Relaxed surfaces of CdAgGaTe3 (I-42d)

Miller indices refer to the conventional cell with roughly a = 6.4 Å, c = 37.1 Å. A slab's termination, or an adsorbate's site, needn't be the most stable one. Unless it was free, the lattice is the bulk crystal's, which may come from another functional.

A (001) slab (4 Ag, 4 Cd, 4 Ga and 12 Te atoms), relaxed in r2SCAN+rVV10 with the first 14 atoms held:
24
Lattice="6.3852 0 0 0 6.3852 0 0 0 32.9909" pbc="T T F"
Te 1.526 1.596 11.848
Te 4.859 4.789 11.848
Ga 0 0 13.301
Ag 3.193 3.193 13.39
Te 4.857 1.504 14.825
Te 1.529 4.881 14.825
Cd 3.193 0 16.495
Cd 0 3.193 16.495
Te 1.688 1.664 18.166
Te 4.697 4.721 18.166
Ag 0 0 19.601
Ga 3.193 3.193 19.69
Te 4.789 1.666 21.143
Te 1.596 4.719 21.143
Te 4.657 2.007 8.774
Te 1.729 4.378 8.774
Cd 0 0 8.935
Ag 3.193 0 10.169
Ga 0 3.193 10.383
Ga 0 3.193 22.6
Ag 3.193 0 22.802
Te 1.708 1.978 24.23
Te 4.677 4.408 24.23
Cd 0 0 24.34

A (110) slab (20 Ag, 20 Cd, 20 Ga and 60 Te atoms), relaxed in r2SCAN+rVV10 with the first 48 atoms held:
120
Lattice="9.03 0 0 -4.515 18.5909 0 0 0 34.9436" pbc="T T F"
Te 2.24 1.67 13.973
Te 2.208 13.943 14.036
Cd 0 0 14.086
Cd 4.515 0 14.086
Ga 4.515 6.101 14.086
Ag 0 6.19 14.086
Te 2.371 7.625 14.103
Te 6.66 7.625 14.068
Ag 4.515 12.401 14.086
Ga 0 12.49 14.086
Te -2.208 13.943 14.135
Te 6.79 1.67 14.199
Te 0.017 10.966 16.23
Ag 2.258 3.105 16.343
Ga 6.773 3.194 16.343
Te 4.564 4.648 16.294
Cd -2.258 9.295 16.343
Cd 2.258 9.295 16.343
Ga -2.258 15.397 16.343
Ag 2.258 15.486 16.343
Te 4.628 16.921 16.326
Te -0.049 4.648 16.393
Te -0.113 16.921 16.36
Te 4.498 10.966 16.456
Te 6.755 1.67 18.488
Cd 0 0 18.601
Cd 4.515 0 18.601
Ga 0 6.101 18.601
Ag 4.515 6.19 18.601
Te 2.144 7.625 18.583
Te 6.886 7.625 18.618
Ag 0 12.401 18.601
Ga 4.515 12.49 18.601
Te -2.307 13.943 18.551
Te 2.275 1.67 18.714
Te 2.307 13.943 18.65
Te 4.532 10.966 20.745
Te 0.049 4.648 20.809
Te 0.113 16.921 20.841
Ag 6.773 3.105 20.858
Ga 2.258 3.194 20.858
Te 4.466 4.648 20.908
Cd -2.258 9.295 20.858
Cd 2.258 9.295 20.858
Ga 2.258 15.397 20.858
Ag -2.258 15.486 20.858
Te 4.402 16.921 20.875
Te -0.017 10.966 20.971
Te 4.758 4.67 6.773
Te -0.054 11.1 6.752
Te -0.171 16.929 7.089
Te 4.636 17.082 7.08
Te 0.018 4.85 7.337
Te 4.498 11.146 7.379
Ga 6.784 3.672 7.88
Cd 2.053 9.86 7.909
Ag 2.281 15.98 7.927
Ag 2.517 3.732 7.973
Cd -2.107 9.801 7.973
Ga -2.334 15.859 7.964
Ag 4.517 5.832 9.262
Ag 0.008 12.099 9.319
Cd 0.013 18.538 9.365
Te 6.766 1.665 9.505
Te 2.29 7.622 9.528
Cd 4.512 18.547 9.477
Ga 0.074 6.2 9.583
Te 6.828 7.557 9.618
Ga 4.476 12.535 9.584
Te -2.259 13.878 9.62
Te 2.285 1.633 9.709
Te 2.222 13.894 9.688
Te 4.541 10.982 11.724
Ga 2.27 3.177 11.829
Te 0.081 4.675 11.762
Te 4.453 4.675 11.839
Cd 2.29 9.287 11.833
Cd 6.764 9.284 11.833
Ga 2.232 15.411 11.845
Te 4.398 16.925 11.821
Te 0.135 16.996 11.757
Ag 6.781 3.16 11.863
Te -0.011 10.956 11.902
Ag -2.217 15.538 11.864
Te 2.246 1.66 23.042
Ga 4.49 6.116 23.099
Ag 0.04 6.243 23.08
Te 6.656 7.63 23.123
Ga 0.013 12.472 23.114
Ag 4.524 12.455 23.081
Te 2.196 13.971 23.105
Cd 0.032 18.582 23.111
Cd 4.506 18.579 23.111
Te 6.798 1.687 23.22
Te 2.392 7.701 23.186
Te -2.176 13.97 23.182
Te 0.027 10.929 25.234
Te -0.001 4.583 25.324
Te 4.48 4.599 25.255
Te 4.57 16.852 25.326
Ga 6.733 3.24 25.36
Te 4.508 10.961 25.439
Ga -2.183 15.496 25.361
Te 0.033 16.918 25.415
Cd 6.77 9.252 25.467
Ag 2.265 2.804 25.624
Cd 2.271 9.243 25.579
Ag 2.259 15.127 25.682
Cd 0.151 0.506 26.97
Cd 4.311 0.565 27.035
Ga -0.076 6.563 26.979
Ag 4.539 6.685 27.017
Ag 0.259 13.028 26.971
Ga 4.527 12.967 27.063
Te 6.755 1.85 27.565
Te -2.239 14.146 27.607
Te 2.086 7.633 27.855
Te 6.893 7.786 27.864
Te 2.203 1.804 28.191
Te 2.501 13.965 28.17
